Relaxed structures: R-3c AlF3(10-14) on Pm-3m CsHgF3(100)

2 cells of AlF3(10-14) on 3 of CsHgF3(100), with [1-210] along [010]; the film is strained by −1.0% and −4.6% in the plane and +1.5% along its normal. The learned potential PET-MAD placed the film on the substrate, for up to three pairs of terminations. DFT then relaxed up to 6 Å on each side of the interface, with the rest of the substrate held and the rest of the film rigid, and the same atoms of each slab alone.

The interface (32 Al, 15 Cs, 141 F and 15 Hg atoms), relaxed in r2SCAN+rVV10:
203
Lattice="4.5725 0 0 0 13.7176 0 0 0 56" pbc="T T F"
F 2.279 2.288 6.824
F 2.279 6.86 6.824
F 2.279 11.433 6.824
Cs 4.567 4.571 7.035
Cs 4.567 9.143 7.035
Cs 4.567 13.716 7.035
F 2.279 0.001 9.119
Hg 2.284 2.289 9.067
F 4.57 2.275 9.117
F 2.279 4.574 9.119
F 4.57 6.847 9.117
Hg 2.284 6.862 9.067
F 2.279 9.146 9.119
Hg 2.284 11.434 9.067
F 4.57 11.42 9.117
F 2.284 2.283 11.358
Cs 4.569 4.569 11.408
F 2.284 6.856 11.358
Cs 4.569 9.142 11.408
F 2.284 11.428 11.358
Cs 4.569 13.714 11.408
F 2.286 0 13.645
F 0 2.286 13.645
Hg 2.286 2.286 13.645
F 2.286 4.572 13.645
F 0 6.859 13.645
Hg 2.286 6.859 13.645
F 2.286 9.145 13.645
F 0 11.431 13.645
Hg 2.286 11.431 13.645
Cs 0 0 15.931
F 2.286 2.286 15.931
Cs 0 4.572 15.931
F 2.286 6.859 15.931
Cs 0 9.145 15.931
F 2.286 11.431 15.931
F 2.286 0 18.218
F 0 2.286 18.218
Hg 2.286 2.286 18.218
F 2.286 4.572 18.218
F 0 6.859 18.218
Hg 2.286 6.859 18.218
F 2.286 9.145 18.218
F 0 11.431 18.218
Hg 2.286 11.431 18.218
Cs 0 0 20.504
F 2.286 2.286 20.504
Cs 0 4.572 20.504
F 2.286 6.859 20.504
Cs 0 9.145 20.504
F 2.286 11.431 20.504
F 2.286 0 22.79
F 0 2.286 22.79
Hg 2.286 2.286 22.79
F 2.286 4.572 22.79
F 0 6.859 22.79
Hg 2.286 6.859 22.79
F 2.286 9.145 22.79
F 0 11.431 22.79
Hg 2.286 11.431 22.79
Cs 0.1 4.629 25.043
Cs 4.423 9.131 25.039
Cs 0.07 13.681 24.97
F 2.371 2.255 25.072
F 2.252 6.928 25.07
F 2.222 11.4 25.124
F 2.423 13.71 26.824
F 2.501 4.43 27.002
F 4.545 6.838 27.136
F 1.81 9.339 27.1
Hg 2.565 2.195 27.298
Hg 2.306 6.926 27.338
Hg 2.079 11.476 27.446
F 0.601 1.684 28.423
F 4.136 11.811 28.468
F 3.683 9.017 28.882
F 1.549 5.843 29.236
F 1.683 12.686 29.302
F 3.105 2.532 29.414
F 4.112 0.165 30.122
Al 0.045 1.902 30.085
F 0.633 3.681 30.066
F 4.183 7.01 30.139
F 0.805 10.402 30.124
Al 0.19 12.204 30.086
Al 0.088 8.79 30.224
Al 0.286 5.373 30.3
F 1.501 1.446 31.09
F 3.332 4.905 31.114
F 1.575 8.235 31.056
F 3.346 11.634 31.094
F 3.861 2.192 31.724
F 3.828 9.056 31.727
F 1.005 12.432 31.707
F 1.036 5.657 31.832
Al 2.419 1.68 32.629
Al 2.446 11.971 32.631
F 2.985 13.683 32.629
F 1.899 3.434 32.663
Al 2.489 5.117 32.712
F 3.021 6.851 32.683
Al 2.409 8.547 32.688
F 1.859 10.242 32.665
F 1.02 1.198 33.639
F 3.909 4.627 33.63
F 0.992 8.027 33.624
F 3.844 11.472 33.644
F 3.3 1.957 34.207
F 3.291 8.827 34.229
F 1.572 12.245 34.201
F 1.622 5.397 34.258
Al 0.156 1.482 35.191
F 0.71 3.197 35.188
Al 0.159 4.91 35.191
F 4.177 6.623 35.192
Al 0.156 8.341 35.191
F 0.71 10.056 35.188
Al 0.159 11.769 35.191
F 4.177 13.482 35.192
F 1.568 1.026 36.187
F 3.327 4.442 36.189
F 1.568 7.884 36.187
F 3.327 11.301 36.189
F 3.856 1.801 36.733
F 1.036 5.238 36.723
F 3.856 8.66 36.733
F 1.036 12.097 36.723
Al 2.445 1.34 37.722
F 1.89 3.052 37.723
Al 2.442 4.77 37.722
F 2.996 6.485 37.719
Al 2.445 8.198 37.722
F 1.89 9.911 37.723
Al 2.442 11.629 37.722
F 2.996 13.344 37.719
F 1.041 0.872 38.72
F 3.854 4.314 38.717
F 1.041 7.73 38.72
F 3.854 11.173 38.717
F 3.322 1.667 39.254
F 1.569 5.089 39.263
F 3.322 8.526 39.254
F 1.569 11.948 39.263
F 0.71 2.914 40.249
F 0.71 9.773 40.249
Al 0.156 1.199 40.253
Al 0.159 4.628 40.253
F 4.177 6.34 40.254
Al 0.156 8.058 40.253
Al 0.159 11.487 40.253
F 4.177 13.199 40.254
F 1.568 0.743 41.248
F 1.568 7.602 41.248
F 3.327 4.16 41.251
F 3.327 11.019 41.251
F 3.856 1.519 41.794
F 1.036 4.956 41.784
F 3.856 8.378 41.794
F 1.036 11.814 41.784
Al 2.445 1.057 42.783
F 1.89 2.77 42.785
Al 2.442 4.487 42.783
F 2.996 6.202 42.78
Al 2.445 7.916 42.783
F 1.89 9.629 42.785
Al 2.442 11.346 42.783
F 2.996 13.061 42.78
F 1.002 0.569 43.749
F 3.885 3.999 43.748
F 1.002 7.428 43.749
F 3.885 10.858 43.748
F 1.601 4.782 44.348
F 1.601 11.641 44.348
F 3.285 1.349 44.351
F 3.285 8.208 44.351
Al 0.129 0.854 45.311
F 0.724 2.558 45.298
Al 0.186 4.284 45.31
F 4.162 5.988 45.299
Al 0.129 7.713 45.311
F 0.724 9.417 45.298
Al 0.186 11.142 45.31
F 4.162 12.847 45.299
F 1.548 0.326 46.236
F 3.338 3.758 46.233
F 1.548 7.184 46.236
F 3.338 10.617 46.233
F 3.863 1.118 46.913
F 1.026 4.546 46.911
F 3.863 7.977 46.913
F 1.026 11.405 46.911
F 1.886 2.373 47.749
F 1.886 9.231 47.749
Al 2.36 0.633 47.78
Al 2.528 4.062 47.779
F 3 5.801 47.753
Al 2.36 7.492 47.78
Al 2.528 10.921 47.779
F 3 12.66 47.753
F 1.465 0.33 49.134
F 3.428 3.751 49.13
F 1.465 7.189 49.134
F 3.428 10.61 49.13

The strained slab of R-3c AlF3(10-14) alone (32 Al and 96 F atoms), relaxed in r2SCAN+rVV10:
128
Lattice="4.5725 0 0 0 13.7176 0 0 0 33.6" pbc="T T F"
F 3.662 2.236 6.723
F 1.225 5.653 6.719
F 3.659 9.094 6.724
F 1.221 12.52 6.711
F 4.179 0.162 8.013
Al 0.064 1.906 8.015
F 0.714 3.591 8.016
Al 0.256 5.334 8.016
F 4.179 7.02 8.018
Al 0.062 8.764 8.015
F 0.711 10.449 8.019
Al 0.253 12.193 8.008
F 1.572 1.419 8.873
F 3.321 4.846 8.875
F 1.574 8.279 8.869
F 3.317 11.71 8.868
F 3.841 2.204 9.56
F 1.051 5.633 9.561
F 3.84 9.066 9.558
F 1.052 12.49 9.55
Al 2.413 1.685 10.476
F 1.881 3.41 10.482
Al 2.478 5.113 10.476
F 3.005 6.839 10.48
Al 2.413 8.544 10.472
F 1.884 10.27 10.482
Al 2.477 11.974 10.473
F 3.009 13.7 10.479
F 1 1.186 11.435
F 3.89 4.614 11.435
F 1.002 8.051 11.435
F 3.889 11.478 11.435
F 3.29 1.964 12.039
F 1.603 5.394 12.039
F 3.288 8.818 12.037
F 1.602 12.252 12.037
Al 0.159 1.482 12.997
F 0.712 3.197 12.994
Al 0.161 4.91 12.997
F 4.179 6.623 12.999
Al 0.159 8.34 12.997
F 0.712 10.055 12.994
Al 0.161 11.769 12.997
F 4.179 13.481 12.999
F 1.57 1.025 13.993
F 3.33 4.442 13.995
F 1.57 7.884 13.993
F 3.33 11.301 13.995
F 3.858 1.801 14.539
F 1.038 5.238 14.529
F 3.858 8.66 14.539
F 1.038 12.097 14.529
Al 2.447 1.339 15.528
F 1.893 3.052 15.53
Al 2.445 4.77 15.528
F 2.999 6.485 15.525
Al 2.447 8.198 15.528
F 1.893 9.911 15.53
Al 2.445 11.628 15.528
F 2.999 13.343 15.525
F 1.043 0.871 16.526
F 3.857 4.313 16.524
F 1.043 7.73 16.526
F 3.857 11.172 16.524
F 3.325 1.667 17.06
F 1.572 5.089 17.07
F 3.325 8.526 17.06
F 1.572 11.948 17.07
Al 0.159 1.199 18.059
F 0.712 2.914 18.056
Al 0.161 4.627 18.059
F 4.179 6.34 18.061
Al 0.159 8.058 18.059
F 0.712 9.773 18.056
Al 0.161 11.486 18.059
F 4.179 13.199 18.061
F 1.57 0.743 19.054
F 3.33 4.159 19.057
F 1.57 7.601 19.054
F 3.33 11.018 19.057
F 3.858 1.518 19.601
F 1.038 4.955 19.591
F 3.858 8.377 19.601
F 1.038 11.814 19.591
Al 2.447 1.057 20.59
F 1.893 2.769 20.591
Al 2.445 4.487 20.59
F 2.999 6.202 20.587
Al 2.447 7.916 20.59
F 1.893 9.628 20.591
Al 2.445 11.346 20.59
F 2.999 13.061 20.587
F 1.005 0.569 21.555
F 3.888 3.999 21.554
F 1.005 7.427 21.555
F 3.888 10.857 21.554
F 3.288 1.348 22.158
F 1.603 4.782 22.155
F 3.288 8.207 22.158
F 1.603 11.641 22.155
Al 0.131 0.854 23.117
F 0.727 2.558 23.105
Al 0.189 4.283 23.116
F 4.164 5.987 23.105
Al 0.131 7.712 23.117
F 0.727 9.417 23.105
Al 0.189 11.142 23.116
F 4.164 12.846 23.105
F 1.55 0.325 24.042
F 3.341 3.757 24.039
F 1.55 7.184 24.042
F 3.341 10.616 24.039
F 3.865 1.118 24.719
F 1.028 4.546 24.717
F 3.865 7.976 24.719
F 1.028 11.405 24.717
Al 2.363 0.633 25.586
F 1.888 2.372 25.555
Al 2.531 4.062 25.586
F 3.002 5.801 25.559
Al 2.363 7.492 25.586
F 1.888 9.231 25.555
Al 2.531 10.921 25.586
F 3.002 12.66 25.559
F 1.467 0.33 26.941
F 3.431 3.751 26.936
F 1.467 7.189 26.941
F 3.431 10.61 26.936

The interface (32 Al, 15 Cs, 141 F and 15 Hg atoms), relaxed in r2SCAN+rVV10:
203
Lattice="4.5725 0 0 0 13.7176 0 0 0 57.6" pbc="T T F"
F 2.279 2.288 7.135
F 2.279 6.86 7.135
F 2.279 11.433 7.135
Cs 4.567 4.571 7.346
Cs 4.567 9.143 7.346
Cs 4.567 13.716 7.346
F 2.279 0.001 9.43
Hg 2.284 2.289 9.379
F 4.57 2.275 9.429
F 2.279 4.574 9.43
F 4.57 6.847 9.429
Hg 2.284 6.862 9.379
F 2.279 9.146 9.43
Hg 2.284 11.434 9.379
F 4.57 11.42 9.429
F 2.284 2.283 11.669
Cs 4.569 4.569 11.719
F 2.284 6.856 11.669
Cs 4.569 9.142 11.719
F 2.284 11.428 11.669
Cs 4.569 13.714 11.719
F 2.286 0 13.957
F 0 2.286 13.957
Hg 2.286 2.286 13.957
F 2.286 4.572 13.957
F 0 6.859 13.957
Hg 2.286 6.859 13.957
F 2.286 9.145 13.957
F 0 11.431 13.957
Hg 2.286 11.431 13.957
Cs 0 0 16.243
F 2.286 2.286 16.243
Cs 0 4.572 16.243
F 2.286 6.859 16.243
Cs 0 9.145 16.243
F 2.286 11.431 16.243
F 2.286 0 18.529
F 0 2.286 18.529
Hg 2.286 2.286 18.529
F 2.286 4.572 18.529
F 0 6.859 18.529
Hg 2.286 6.859 18.529
F 2.286 9.145 18.529
F 0 11.431 18.529
Hg 2.286 11.431 18.529
Cs 0 0 20.815
F 2.286 2.286 20.815
Cs 0 4.572 20.815
F 2.286 6.859 20.815
Cs 0 9.145 20.815
F 2.286 11.431 20.815
F 2.286 0 23.102
F 0 2.286 23.102
Hg 2.286 2.286 23.102
F 2.286 4.572 23.102
F 0 6.859 23.102
Hg 2.286 6.859 23.102
F 2.286 9.145 23.102
F 0 11.431 23.102
Hg 2.286 11.431 23.102
Cs 4.529 0.004 25.339
Cs 0.025 9.141 25.298
F 2.238 2.404 25.407
Cs 0.036 4.57 25.358
F 2.282 6.862 25.374
F 2.273 11.322 25.354
F 2.231 13.68 27.289
F 2.378 8.965 27.405
F 4.439 2.203 27.571
F 2.559 4.898 27.552
Hg 2.247 11.438 27.593
F 4.515 11.416 27.636
Hg 2.183 2.216 27.684
Hg 2.457 6.934 27.838
F 0.035 6.807 29.372
F 1.374 3.541 29.484
F 1.841 10.445 29.63
F 2.009 0.76 29.993
F 2.248 7.745 30.147
F 0.936 12.365 30.817
Al 0.793 7.224 30.879
F 0.167 9.013 30.957
Al 0.83 0.421 31.132
F 0.164 2.089 31.051
Al 0.962 3.74 31.091
F 1.343 5.447 31.074
Al 0.964 10.558 31.062
F 2.317 3.201 32.038
F 3.994 6.752 31.985
F 3.911 13.665 31.991
F 2.323 10.19 32.068
F 4.536 4.072 32.536
F 1.672 7.518 32.575
F 0.004 10.943 32.556
F 1.66 0.621 32.669
F 2.576 5.287 33.537
Al 3.11 7.036 33.503
Al 3.139 0.176 33.601
F 3.709 1.88 33.626
Al 3.158 3.604 33.59
F 3.715 8.746 33.594
Al 3.184 10.444 33.597
F 2.612 12.176 33.564
F 1.728 3.106 34.549
F 0.001 13.406 34.543
F 4.519 6.542 34.558
F 1.738 9.987 34.557
F 2.292 0.469 35.144
F 4.021 3.904 35.12
F 2.257 7.316 35.088
F 4.027 10.78 35.127
F 0.309 1.696 36.1
Al 0.862 3.414 36.098
F 1.415 5.129 36.095
Al 0.864 6.842 36.098
F 0.309 8.555 36.1
Al 0.862 10.273 36.098
F 1.415 11.988 36.095
Al 0.864 13.701 36.098
F 2.273 2.958 37.094
F 4.033 6.374 37.096
F 2.273 9.816 37.094
F 4.033 13.233 37.096
F 1.741 0.311 37.63
F 4.561 3.733 37.64
F 1.741 7.17 37.63
F 4.561 10.592 37.64
F 3.701 1.558 38.626
Al 3.15 3.272 38.629
F 2.596 4.984 38.631
Al 3.148 6.702 38.629
F 3.701 8.417 38.626
Al 3.15 10.13 38.629
F 2.596 11.843 38.631
Al 3.148 13.561 38.629
F 1.746 2.804 39.627
F 4.559 6.246 39.625
F 1.746 9.662 39.627
F 4.559 13.105 39.625
F 2.275 0.163 40.171
F 4.027 3.6 40.161
F 2.275 7.021 40.171
F 4.027 10.458 40.161
F 0.309 1.414 41.161
Al 0.862 3.131 41.16
F 1.415 4.846 41.157
Al 0.864 6.56 41.16
F 0.309 8.272 41.161
Al 0.862 9.99 41.16
F 1.415 11.705 41.157
Al 0.864 13.419 41.16
F 2.273 2.675 42.155
F 4.033 6.092 42.158
F 2.273 9.534 42.155
F 4.033 12.951 42.158
F 1.741 0.029 42.692
F 4.561 3.451 42.702
F 1.741 6.888 42.692
F 4.561 10.31 42.702
F 3.701 1.276 43.688
Al 3.15 2.989 43.691
F 2.596 4.702 43.692
Al 3.148 6.42 43.691
F 3.701 8.134 43.688
Al 3.15 9.848 43.691
F 2.596 11.561 43.692
Al 3.148 13.278 43.691
F 0.012 5.935 44.644
F 0.012 12.794 44.644
F 1.732 2.487 44.684
F 1.732 9.346 44.684
F 2.29 6.715 45.246
F 2.29 13.573 45.246
F 4.008 3.274 45.258
F 4.008 10.132 45.258
F 0.297 1.07 46.226
Al 0.857 2.786 46.234
F 1.424 4.493 46.191
Al 0.867 6.212 46.203
F 0.297 7.929 46.226
Al 0.857 9.645 46.234
F 1.424 11.352 46.191
Al 0.867 13.071 46.203
F 3.981 5.697 47.09
F 3.981 12.556 47.09
F 2.237 2.301 47.265
F 2.237 9.16 47.265
F 0.004 3.068 47.817
F 1.669 6.464 47.795
F 0.004 9.927 47.817
F 1.669 13.323 47.795
Al 3.18 5.964 48.644
Al 3.18 12.823 48.644
F 3.487 0.867 48.737
F 2.467 4.311 48.668
F 3.487 7.725 48.737
F 2.467 11.17 48.668
Al 3.162 2.647 48.786
Al 3.162 9.505 48.786
F 4.274 5.62 49.84
F 4.274 12.479 49.84
F 3.274 2.665 50.426
F 3.274 9.524 50.426

The strained slab of R-3c AlF3(10-14) alone (32 Al and 96 F atoms), relaxed in r2SCAN+rVV10:
128
Lattice="4.5725 0 0 0 13.7176 0 0 0 34.56" pbc="T T F"
F 1.976 0.754 7.086
F 4.357 4.168 7.059
F 1.974 7.611 7.087
F 4.367 11.025 7.058
F 0.321 2.091 8.344
Al 0.769 3.837 8.347
F 1.418 5.521 8.34
F 1.421 12.384 8.348
Al 0.976 0.413 8.357
Al 0.972 7.268 8.356
F 0.324 8.951 8.353
Al 0.772 10.698 8.35
F 2.276 3.353 9.209
F 4.035 6.784 9.219
F 2.279 10.211 9.214
F 4.038 13.651 9.218
F 1.759 0.7 9.908
F 4.55 4.126 9.896
F 1.756 7.561 9.907
F 4.548 10.991 9.896
Al 3.191 0.187 10.817
F 3.722 1.912 10.823
Al 3.121 3.613 10.812
F 2.592 5.339 10.817
Al 3.189 7.044 10.818
F 3.722 8.77 10.818
Al 3.122 10.473 10.816
F 2.593 12.2 10.815
F 1.716 3.111 11.781
F 0.028 6.542 11.778
F 1.712 9.97 11.78
F 0.029 13.405 11.777
F 2.313 0.46 12.378
F 4 3.894 12.373
F 2.31 7.325 12.379
F 3.996 10.745 12.383
F 0.316 1.694 13.343
Al 0.868 3.412 13.342
F 1.421 5.127 13.338
Al 0.87 6.84 13.342
F 0.316 8.553 13.343
Al 0.868 10.271 13.342
F 1.421 11.986 13.338
Al 0.87 13.699 13.342
F 2.279 2.956 14.337
F 4.039 6.372 14.34
F 2.279 9.814 14.337
F 4.039 13.231 14.34
F 1.747 0.309 14.873
F 4.567 3.731 14.883
F 1.747 7.168 14.873
F 4.567 10.59 14.883
F 3.708 1.556 15.869
Al 3.156 3.27 15.872
F 2.602 4.982 15.874
Al 3.154 6.7 15.872
F 3.708 8.415 15.869
Al 3.156 10.129 15.872
F 2.602 11.841 15.874
Al 3.154 13.559 15.872
F 1.752 2.802 16.87
F 4.566 6.244 16.868
F 1.752 9.66 16.87
F 4.566 13.103 16.868
F 2.281 0.161 17.414
F 4.034 3.598 17.404
F 2.281 7.019 17.414
F 4.034 10.456 17.404
F 0.316 1.412 18.405
Al 0.868 3.129 18.403
F 1.421 4.844 18.4
Al 0.87 6.558 18.403
F 0.316 8.27 18.405
Al 0.868 9.988 18.403
F 1.421 11.703 18.4
Al 0.87 13.417 18.403
F 2.279 2.673 19.399
F 4.039 6.09 19.401
F 2.279 9.532 19.399
F 4.039 12.949 19.401
F 1.747 0.027 19.935
F 4.567 3.449 19.945
F 1.747 6.886 19.935
F 4.567 10.307 19.945
F 3.708 1.274 20.931
Al 3.156 2.987 20.934
F 2.602 4.7 20.935
Al 3.154 6.418 20.934
F 3.708 8.133 20.931
Al 3.156 9.846 20.934
F 2.602 11.559 20.935
Al 3.154 13.276 20.934
F 1.738 2.485 21.927
F 0.018 5.933 21.887
F 1.738 9.344 21.927
F 0.018 12.792 21.887
F 4.014 3.272 22.501
F 2.296 6.713 22.489
F 4.014 10.13 22.501
F 2.296 13.571 22.489
F 1.429 4.491 23.434
Al 0.873 6.21 23.446
F 1.429 11.35 23.434
Al 0.873 13.069 23.446
F 0.303 1.068 23.469
Al 0.863 2.784 23.477
F 0.303 7.927 23.469
Al 0.863 9.643 23.477
F 3.987 5.695 24.333
F 3.987 12.554 24.333
F 2.243 2.299 24.508
F 2.243 9.158 24.508
F 1.675 6.462 25.038
F 1.675 13.321 25.038
F 0.01 3.066 25.06
F 0.01 9.925 25.06
F 2.473 4.309 25.911
Al 3.186 5.962 25.888
F 2.473 11.168 25.911
Al 3.186 12.821 25.888
F 3.493 0.865 25.98
Al 3.168 2.645 26.029
F 3.493 7.723 25.98
Al 3.168 9.503 26.029
F 4.28 5.618 27.083
F 4.28 12.477 27.083
F 3.28 2.663 27.669
F 3.28 9.522 27.669

The interface (32 Al, 15 Cs, 141 F and 15 Hg atoms), relaxed in r2SCAN+rVV10:
203
Lattice="4.5725 0 0 0 13.7176 0 0 0 57.6" pbc="T T F"
F 2.279 2.288 7.081
F 2.279 6.86 7.081
F 2.279 11.433 7.081
Cs 4.567 4.571 7.292
Cs 4.567 9.143 7.292
Cs 4.567 13.716 7.292
Hg 2.284 2.289 9.325
Hg 2.284 6.862 9.325
Hg 2.284 11.434 9.325
F 2.279 0.001 9.377
F 4.57 2.275 9.375
F 2.279 4.574 9.377
F 4.57 6.847 9.375
F 2.279 9.146 9.377
F 4.57 11.42 9.375
F 2.284 2.283 11.615
F 2.284 6.856 11.615
F 2.284 11.428 11.615
Cs 4.569 4.569 11.665
Cs 4.569 9.142 11.665
Cs 4.569 13.714 11.665
F 2.286 0 13.903
F 0 2.286 13.903
Hg 2.286 2.286 13.903
F 2.286 4.572 13.903
F 0 6.859 13.903
Hg 2.286 6.859 13.903
F 2.286 9.145 13.903
F 0 11.431 13.903
Hg 2.286 11.431 13.903
Cs 0 0 16.189
F 2.286 2.286 16.189
Cs 0 4.572 16.189
F 2.286 6.859 16.189
Cs 0 9.145 16.189
F 2.286 11.431 16.189
F 2.286 0 18.475
F 0 2.286 18.475
Hg 2.286 2.286 18.475
F 2.286 4.572 18.475
F 0 6.859 18.475
Hg 2.286 6.859 18.475
F 2.286 9.145 18.475
F 0 11.431 18.475
Hg 2.286 11.431 18.475
Cs 0 0 20.761
F 2.286 2.286 20.761
Cs 0 4.572 20.761
F 2.286 6.859 20.761
Cs 0 9.145 20.761
F 2.286 11.431 20.761
F 2.286 0 23.048
F 0 2.286 23.048
Hg 2.286 2.286 23.048
F 2.286 4.572 23.048
F 0 6.859 23.048
Hg 2.286 6.859 23.048
F 2.286 9.145 23.048
F 0 11.431 23.048
Hg 2.286 11.431 23.048
Cs 4.532 0.001 25.345
F 2.245 2.378 25.344
F 2.35 6.836 25.312
Cs 0.056 9.156 25.336
F 2.322 11.408 25.338
Cs 0 4.601 25.356
F 2.17 0.028 27.433
F 0.127 6.923 27.449
Hg 2.151 2.318 27.609
Hg 2.407 6.875 27.599
F 0.057 11.397 27.571
Hg 2.341 11.446 27.623
F 2.275 4.63 27.738
F 2.475 9.131 27.652
F 4.437 2.296 27.756
F 3.29 12.781 29.797
F 3.839 6.244 30.084
F 1.692 2.749 30.15
F 1.602 9.855 30.317
F 2.348 0.714 31.395
Al 2.734 2.467 31.408
F 3.332 4.156 31.37
Al 2.871 5.905 31.376
F 2.239 7.616 31.35
Al 2.707 9.351 31.437
Al 2.836 12.68 31.373
F 3.45 10.985 31.5
F 4.252 2.003 32.243
F 1.372 5.422 32.241
F 4.208 8.801 32.282
F 1.363 12.251 32.251
F 3.675 6.189 32.923
F 3.698 13.041 32.888
F 1.936 2.752 32.953
F 1.927 9.607 32.999
F 1.07 0.532 33.843
F 4.527 3.961 33.849
Al 0.491 2.241 33.855
Al 0.534 5.67 33.85
F 1.081 7.384 33.865
Al 0.478 9.09 33.868
F 4.516 10.818 33.891
Al 0.525 12.523 33.856
F 3.647 1.743 34.816
F 1.949 5.163 34.815
F 3.643 8.59 34.832
F 1.945 12.042 34.817
F 1.355 2.518 35.415
F 4.23 5.949 35.408
F 1.346 9.377 35.433
F 4.228 12.82 35.407
F 2.242 0.321 36.381
Al 2.794 2.039 36.38
F 3.348 3.754 36.377
Al 2.797 5.468 36.38
F 2.242 7.18 36.381
Al 2.794 8.898 36.38
F 3.348 10.613 36.377
Al 2.797 12.326 36.38
F 4.206 1.583 37.375
F 1.393 4.999 37.378
F 4.206 8.441 37.375
F 1.393 11.858 37.378
F 1.921 2.358 37.921
F 3.674 5.795 37.912
F 1.921 9.217 37.921
F 3.674 12.654 37.912
F 1.062 0.183 38.907
Al 0.51 1.897 38.911
F 4.528 3.609 38.912
Al 0.508 5.327 38.911
F 1.062 7.042 38.907
Al 0.51 8.756 38.911
F 4.528 10.468 38.912
Al 0.508 12.186 38.911
F 3.679 1.429 39.909
F 1.92 4.871 39.906
F 3.679 8.287 39.909
F 1.92 11.729 39.906
F 1.388 2.224 40.443
F 1.388 9.083 40.443
F 4.207 5.647 40.452
F 4.207 12.505 40.452
F 2.242 0.039 41.443
Al 2.794 1.756 41.441
F 3.348 3.471 41.438
Al 2.797 5.185 41.441
F 2.242 6.897 41.443
Al 2.794 8.615 41.441
F 3.348 10.33 41.438
Al 2.797 12.044 41.441
F 4.206 1.3 42.437
F 1.393 4.717 42.439
F 4.206 8.159 42.437
F 1.393 11.576 42.439
F 1.921 2.076 42.983
F 3.674 5.513 42.973
F 1.921 8.935 42.983
F 3.674 12.371 42.973
Al 0.51 1.614 43.972
F 4.528 3.327 43.974
Al 0.508 5.045 43.972
F 1.062 6.76 43.969
Al 0.51 8.473 43.972
F 4.528 10.186 43.974
Al 0.508 11.903 43.972
F 1.062 13.618 43.969
F 3.644 1.129 44.929
F 1.947 4.571 44.941
F 3.644 7.987 44.929
F 1.947 11.43 44.941
F 1.349 1.914 45.536
F 4.24 5.359 45.539
F 1.349 8.773 45.536
F 4.24 12.218 45.539
Al 2.779 1.428 46.488
F 3.369 3.134 46.475
Al 2.82 4.852 46.501
F 2.248 6.561 46.491
Al 2.779 8.287 46.488
F 3.369 9.993 46.475
Al 2.82 11.711 46.501
F 2.248 13.419 46.491
F 4.192 0.888 47.405
F 1.403 4.329 47.431
F 4.192 7.747 47.405
F 1.403 11.188 47.431
F 1.961 1.696 48.091
F 3.654 5.118 48.098
F 1.961 8.555 48.091
F 3.654 11.976 48.098
Al 0.451 1.198 48.937
F 4.55 2.933 48.905
F 1.096 6.37 48.911
Al 0.451 8.056 48.937
F 4.55 9.791 48.905
F 1.096 13.229 48.911
Al 0.579 4.642 48.971
Al 0.579 11.501 48.971
F 4.141 0.907 50.306
F 4.141 7.765 50.306
F 1.369 4.365 50.406
F 1.369 11.224 50.406

The strained slab of R-3c AlF3(10-14) alone (32 Al and 96 F atoms), relaxed in r2SCAN+rVV10:
128
Lattice="4.5725 0 0 0 13.7176 0 0 0 33.6" pbc="T T F"
F 1.729 2.829 6.697
F 3.912 6.258 6.685
F 1.73 9.688 6.695
F 3.914 13.114 6.688
F 2.273 0.749 7.964
Al 2.725 2.494 7.972
F 3.372 4.178 7.967
Al 2.925 5.925 7.966
F 2.275 7.607 7.963
Al 2.725 9.353 7.971
F 3.375 11.037 7.967
Al 2.924 12.783 7.969
F 4.236 2.01 8.834
F 1.416 5.442 8.831
F 4.236 8.869 8.834
F 1.417 12.299 8.835
F 1.935 2.789 9.523
F 3.716 6.216 9.516
F 1.932 9.648 9.521
F 3.712 13.076 9.521
F 1.102 0.566 10.44
Al 0.505 2.271 10.433
F 4.543 3.996 10.441
Al 0.571 5.699 10.432
F 1.102 7.425 10.44
Al 0.504 9.128 10.434
F 4.544 10.853 10.44
Al 0.57 12.557 10.433
F 3.665 1.773 11.393
F 1.982 5.203 11.394
F 3.663 8.63 11.392
F 1.982 12.061 11.394
F 1.381 2.546 11.997
F 4.269 5.977 11.996
F 1.383 9.409 11.996
F 4.27 12.835 11.998
F 2.272 0.349 12.957
Al 2.824 2.067 12.955
F 3.377 3.782 12.952
Al 2.826 5.495 12.955
F 2.272 7.208 12.957
Al 2.824 8.925 12.955
F 3.377 10.64 12.952
Al 2.826 12.354 12.955
F 4.236 1.61 13.951
F 1.422 5.027 13.953
F 4.236 8.469 13.951
F 1.422 11.886 13.953
F 1.951 2.386 14.497
F 3.704 5.823 14.487
F 1.951 9.245 14.497
F 3.704 12.681 14.487
F 1.091 0.211 15.483
Al 0.54 1.924 15.486
F 4.558 3.637 15.488
Al 0.538 5.355 15.486
F 1.091 7.07 15.483
Al 0.54 8.783 15.486
F 4.558 10.496 15.488
Al 0.538 12.213 15.486
F 3.709 1.456 16.484
F 1.949 4.898 16.482
F 3.709 8.315 16.484
F 1.949 11.757 16.482
F 1.417 2.252 17.018
F 4.237 5.674 17.028
F 1.417 9.111 17.018
F 4.237 12.533 17.028
F 2.272 0.066 18.018
Al 2.824 1.784 18.017
F 3.377 3.499 18.014
Al 2.826 5.212 18.017
F 2.272 6.925 18.018
Al 2.824 8.643 18.017
F 3.377 10.358 18.014
Al 2.826 12.071 18.017
F 4.236 1.328 19.012
F 1.422 4.744 19.015
F 4.236 8.186 19.012
F 1.422 11.603 19.015
F 3.704 5.54 19.549
F 3.704 12.399 19.549
F 1.951 2.103 19.558
F 1.951 8.962 19.558
Al 0.54 1.642 20.548
F 4.558 3.354 20.549
Al 0.538 5.072 20.548
F 1.091 6.787 20.544
Al 0.54 8.501 20.548
F 4.558 10.213 20.549
Al 0.538 11.931 20.548
F 1.091 13.646 20.544
F 3.674 1.156 21.504
F 1.976 4.599 21.517
F 3.674 8.015 21.504
F 1.976 11.458 21.517
F 1.379 1.941 22.112
F 4.27 5.386 22.115
F 1.379 8.8 22.112
F 4.27 12.245 22.115
Al 2.809 1.456 23.063
F 3.398 3.161 23.051
Al 2.849 4.88 23.076
F 2.278 6.588 23.066
Al 2.809 8.315 23.063
F 3.398 10.02 23.051
Al 2.849 11.738 23.076
F 2.278 13.447 23.066
F 4.221 0.916 23.98
F 1.433 4.357 24.007
F 4.221 7.774 23.98
F 1.433 11.215 24.007
F 1.99 1.723 24.667
F 3.683 5.145 24.674
F 1.99 8.582 24.667
F 3.683 12.004 24.674
Al 0.481 1.225 25.512
F 0.007 2.96 25.48
Al 0.609 4.67 25.547
F 1.126 6.398 25.487
Al 0.481 8.084 25.512
F 0.007 9.819 25.48
Al 0.609 11.529 25.547
F 1.126 13.257 25.487
F 4.171 0.934 26.882
F 4.171 7.793 26.882
F 1.398 4.393 26.982
F 1.398 11.252 26.982
